Relaxed structures: P-3m1 SrZn2P2(0001) on P-31m CdAs2O6(10-10)

5 cells of SrZn2P2(0001) on 3 of CdAs2O6(10-10), with [1-100] along [1-21-3]; the film is strained by +1.4% and −2.5% in the plane and +0.4% along its normal. The learned potential PET-MAD placed the film on the substrate, for up to three pairs of terminations. DFT then relaxed up to 6 Å on each side of the interface, with the rest of the substrate held and the rest of the film rigid, and the same atoms of each slab alone.

The interface (30 As, 15 Cd, 90 O, 40 P, 20 Sr and 40 Zn atoms), relaxed in r2SCAN+rVV10:
235
Lattice="4.8442 4.8772 0 -9.6884 4.8772 0 0 0 64" pbc="T T F"
O -3.585 3.412 7.445
O 1.259 3.412 7.445
O -3.585 8.289 7.445
O -1.245 1.444 7.463
O -6.089 6.321 7.463
O -1.245 6.322 7.463
As -2.419 2.431 8.065
As -7.263 7.308 8.065
As -2.419 7.308 8.065
Cd -4.846 4.877 9.067
Cd -0.002 4.877 9.067
Cd 4.842 4.877 9.067
O -6.566 3.436 9.39
O -1.722 3.436 9.39
O 3.122 3.436 9.39
O -7.968 6.314 9.392
O -3.124 6.314 9.392
O 1.72 6.314 9.392
As -2.422 2.437 10.799
As 2.422 2.437 10.799
As -2.422 7.314 10.799
O -0.917 1.403 10.911
O -3.928 3.471 10.91
O 0.917 3.471 10.91
O -5.762 6.28 10.911
O -0.917 6.28 10.911
O -3.928 8.349 10.91
O -6.357 3.456 11.995
O -1.513 3.456 11.995
O 3.331 3.456 11.995
O -8.175 6.298 11.998
O -3.33 6.298 11.998
O 1.514 6.298 11.998
As 0 2.437 12.135
As -4.844 7.315 12.135
As 0 7.315 12.135
O -0.602 1.415 13.538
O -4.242 3.462 13.538
O 0.602 3.462 13.538
Cd -7.266 4.877 13.538
Cd -2.422 4.877 13.538
Cd 2.422 4.877 13.538
O -5.447 6.293 13.538
O -0.602 6.293 13.538
O -4.242 8.339 13.538
As -4.844 2.439 14.936
As 0 2.439 14.936
As -4.844 7.316 14.936
O -6.356 3.462 15.114
O -1.512 3.462 15.114
O 3.332 3.462 15.114
O -8.176 6.293 15.114
O -3.332 6.293 15.114
O 1.512 6.293 15.114
O -0.91 1.415 16.157
O -3.934 3.462 16.157
O 0.91 3.462 16.157
O -5.754 6.293 16.157
O -0.91 6.293 16.157
O -3.934 8.339 16.157
As -2.422 2.439 16.334
As 2.422 2.439 16.334
As -2.422 7.316 16.334
Cd 0 0 17.733
O -6.664 3.462 17.733
O -1.82 3.462 17.733
O 3.025 3.462 17.733
Cd -4.844 4.877 17.733
Cd 0 4.877 17.733
O -7.869 6.293 17.733
O -3.025 6.293 17.733
O 1.82 6.293 17.733
As -2.422 2.439 19.131
As 2.422 2.439 19.131
As -2.422 7.316 19.131
O -0.91 1.415 19.309
O -3.934 3.462 19.309
O 0.91 3.462 19.309
O -5.754 6.293 19.309
O -0.91 6.293 19.309
O -3.934 8.339 19.309
O -6.356 3.462 20.352
O -1.512 3.462 20.352
O 3.332 3.462 20.352
O -8.176 6.293 20.352
O -3.332 6.293 20.352
O 1.512 6.293 20.352
As -4.844 2.439 20.53
As 0 2.439 20.53
As -4.844 7.316 20.53
O -0.602 1.415 21.928
O -4.242 3.462 21.928
O 0.602 3.462 21.928
Cd -7.266 4.877 21.928
Cd -2.422 4.877 21.928
Cd 2.422 4.877 21.928
O -5.447 6.293 21.928
O -0.602 6.293 21.928
O -4.242 8.339 21.928
As -0.006 2.426 23.315
As -4.866 2.459 23.322
As -4.818 7.316 23.32
O -6.367 3.471 23.492
O -1.502 3.46 23.519
O 3.334 3.468 23.489
O -8.184 6.292 23.485
O 1.493 6.287 23.517
O -3.316 6.307 23.555
O -3.92 3.496 24.529
O -5.752 6.3 24.538
O -3.947 8.374 24.542
O -0.93 1.402 24.596
O 0.918 3.454 24.555
O -0.917 6.335 24.591
As -2.441 2.441 24.701
As -7.256 7.314 24.664
As -2.421 7.383 24.779
Cd -0.039 4.839 26.034
O 3.068 3.428 26.135
O -6.626 3.6 26.09
O -7.908 6.274 26.057
O -1.79 3.429 26.161
Cd -4.758 4.956 26.153
O -3.021 6.448 26.229
O 1.606 6.362 26.167
Cd -4.823 9.714 26.18
As -7.043 7.084 27.386
As -2.748 2.607 27.471
As -2.474 7.64 27.616
O -5.753 6.162 27.811
O -3.836 3.786 27.871
O -3.866 8.631 27.872
O -1.677 1.763 28.384
O 1.515 2.886 28.363
O 0.134 6.376 29.238
Zn -3.995 8.572 30.083
Zn -1.196 5.297 30.203
Zn 1.839 2.664 30.349
Zn -4.903 4.623 30.26
Zn -1.871 1.623 30.388
P -4.217 2.277 30.61
P -3.28 6.253 30.686
P -7.147 5.236 30.786
P 3.534 4.252 30.875
P -0.351 3.296 31.037
Sr -1.694 7.831 32.745
Sr 0.316 0.991 32.819
Sr -2.664 3.924 32.756
Sr 1.289 4.916 32.84
Sr -5.523 6.869 32.758
P -1.967 1.679 34.785
P 1.914 2.644 34.789
P -4.882 4.589 34.757
P -1.012 5.568 34.764
P -3.905 8.49 34.782
Zn -4.215 2.338 35.437
Zn -0.34 3.314 35.437
Zn 3.536 4.289 35.437
Zn -7.122 5.265 35.437
Zn -3.246 6.24 35.437
Zn -1.973 1.655 37.277
Zn 1.902 2.63 37.277
Zn -4.879 4.581 37.277
Zn -1.004 5.557 37.277
Zn -3.911 8.483 37.277
P -4.225 2.319 37.953
P -0.35 3.294 37.953
P 3.526 4.27 37.953
P -7.131 5.245 37.953
P -3.256 6.221 37.953
Sr 0.297 1.021 39.913
Sr -2.609 3.948 39.913
Sr 1.266 4.923 39.913
Sr -5.516 6.874 39.913
Sr -1.64 7.85 39.913
P -1.963 1.677 41.873
P 1.913 2.653 41.873
P -4.869 4.603 41.873
P -0.994 5.579 41.873
P -3.9 8.505 41.873
Zn -4.215 2.338 42.546
Zn -0.34 3.314 42.546
Zn 3.536 4.289 42.546
Zn -7.122 5.265 42.546
Zn -3.246 6.24 42.546
Zn -1.973 1.655 44.387
Zn 1.902 2.63 44.387
Zn -4.879 4.581 44.387
Zn -1.004 5.557 44.387
Zn -3.911 8.483 44.387
P -4.225 2.319 45.063
P -0.35 3.294 45.063
P 3.526 4.27 45.063
P -7.131 5.245 45.063
P -3.256 6.221 45.063
Sr 0.297 1.021 47.022
Sr -2.609 3.948 47.022
Sr 1.266 4.923 47.022
Sr -5.516 6.874 47.022
Sr -1.64 7.85 47.022
P -1.963 1.677 48.983
P 1.913 2.653 48.983
P -4.869 4.603 48.983
P -0.994 5.579 48.983
P -3.9 8.505 48.983
Zn -4.215 2.338 49.656
Zn -0.34 3.314 49.656
Zn 3.536 4.289 49.656
Zn -7.122 5.265 49.656
Zn -3.246 6.24 49.656
Zn -1.973 1.655 51.496
Zn 1.902 2.63 51.496
Zn -4.879 4.581 51.496
Zn -1.004 5.557 51.496
Zn -3.911 8.483 51.496
P -4.221 2.324 52.166
P -0.345 3.3 52.166
P 3.53 4.275 52.166
P -7.127 5.25 52.166
P -3.252 6.226 52.166
Sr 0.312 1.042 54.109
Sr -2.594 3.968 54.109
Sr 1.281 4.944 54.109
Sr -5.501 6.895 54.109
Sr -1.625 7.87 54.109
P -1.95 1.692 56.184
P 1.925 2.668 56.184
P -4.857 4.619 56.184
P -0.981 5.594 56.184
P -3.888 8.52 56.184
Zn -4.197 2.361 56.535
Zn -0.322 3.336 56.535
Zn 3.553 4.312 56.535
Zn -7.104 5.287 56.535
Zn -3.228 6.262 56.535

The strained slab of P-3m1 SrZn2P2(0001) alone (40 P, 20 Sr and 40 Zn atoms), relaxed in r2SCAN+rVV10:
100
Lattice="4.8442 4.8772 0 -9.6884 4.8772 0 0 0 40.32" pbc="T T F"
Zn -2.003 1.667 7.082
Zn 1.872 2.642 7.082
Zn -4.909 4.593 7.082
Zn -1.034 5.568 7.082
Zn -3.941 8.495 7.082
P -4.253 2.334 7.432
P -0.377 3.309 7.431
P 3.497 4.285 7.431
P -7.159 5.26 7.431
P -3.283 6.236 7.431
Sr 0.269 1.033 9.503
Sr -2.637 3.959 9.503
Sr 1.238 4.935 9.504
Sr -5.544 6.886 9.502
Sr -1.668 7.861 9.503
P -1.978 1.702 11.46
P 1.898 2.677 11.46
P -4.884 4.628 11.46
P -1.009 5.603 11.46
P -3.916 8.53 11.46
Zn -4.226 2.37 12.131
Zn -0.351 3.345 12.131
Zn 3.525 4.321 12.131
Zn -7.132 5.296 12.131
Zn -3.257 6.272 12.131
Zn -1.984 1.686 13.972
Zn 1.892 2.662 13.972
Zn -4.89 4.613 13.972
Zn -1.015 5.588 13.972
Zn -3.921 8.514 13.972
P -4.236 2.35 14.648
P -0.36 3.326 14.648
P 3.515 4.301 14.648
P -7.142 5.277 14.648
P -3.267 6.252 14.648
Sr 0.287 1.053 16.607
Sr -2.62 3.979 16.607
Sr 1.256 4.955 16.607
Sr -5.526 6.906 16.607
Sr -1.651 7.881 16.607
P -1.973 1.709 18.568
P 1.902 2.684 18.568
P -4.88 4.635 18.568
P -1.005 5.61 18.568
P -3.911 8.537 18.568
Zn -4.226 2.37 19.241
Zn -0.351 3.345 19.241
Zn 3.525 4.321 19.241
Zn -7.132 5.296 19.241
Zn -3.257 6.272 19.241
Zn -1.984 1.686 21.081
Zn 1.892 2.662 21.081
Zn -4.89 4.613 21.081
Zn -1.015 5.588 21.081
Zn -3.921 8.514 21.081
P -4.236 2.35 21.757
P -0.36 3.326 21.757
P 3.515 4.301 21.757
P -7.142 5.277 21.757
P -3.267 6.252 21.757
Sr 0.287 1.053 23.716
Sr -2.62 3.979 23.716
Sr 1.256 4.955 23.716
Sr -5.526 6.906 23.716
Sr -1.651 7.881 23.716
P -1.973 1.709 25.677
P 1.902 2.684 25.677
P -4.88 4.635 25.677
P -1.005 5.61 25.677
P -3.911 8.537 25.677
Zn -4.226 2.37 26.35
Zn -0.351 3.345 26.35
Zn 3.525 4.321 26.35
Zn -7.132 5.296 26.35
Zn -3.257 6.272 26.35
Zn -1.984 1.686 28.191
Zn 1.892 2.662 28.191
Zn -4.89 4.613 28.191
Zn -1.015 5.588 28.191
Zn -3.921 8.514 28.191
P -4.231 2.356 28.861
P -0.356 3.331 28.861
P 3.519 4.306 28.861
P -7.138 5.282 28.861
P -3.263 6.257 28.861
Sr 0.302 1.073 30.804
Sr -2.605 4 30.804
Sr 1.27 4.975 30.804
Sr -5.511 6.926 30.804
Sr -1.636 7.902 30.804
P -1.961 1.724 32.878
P 1.914 2.699 32.878
P -4.868 4.65 32.878
P -0.992 5.625 32.878
P -3.899 8.552 32.878
Zn -4.208 2.392 33.23
Zn -0.333 3.368 33.23
Zn 3.543 4.343 33.23
Zn -7.115 5.318 33.23
Zn -3.239 6.294 33.23
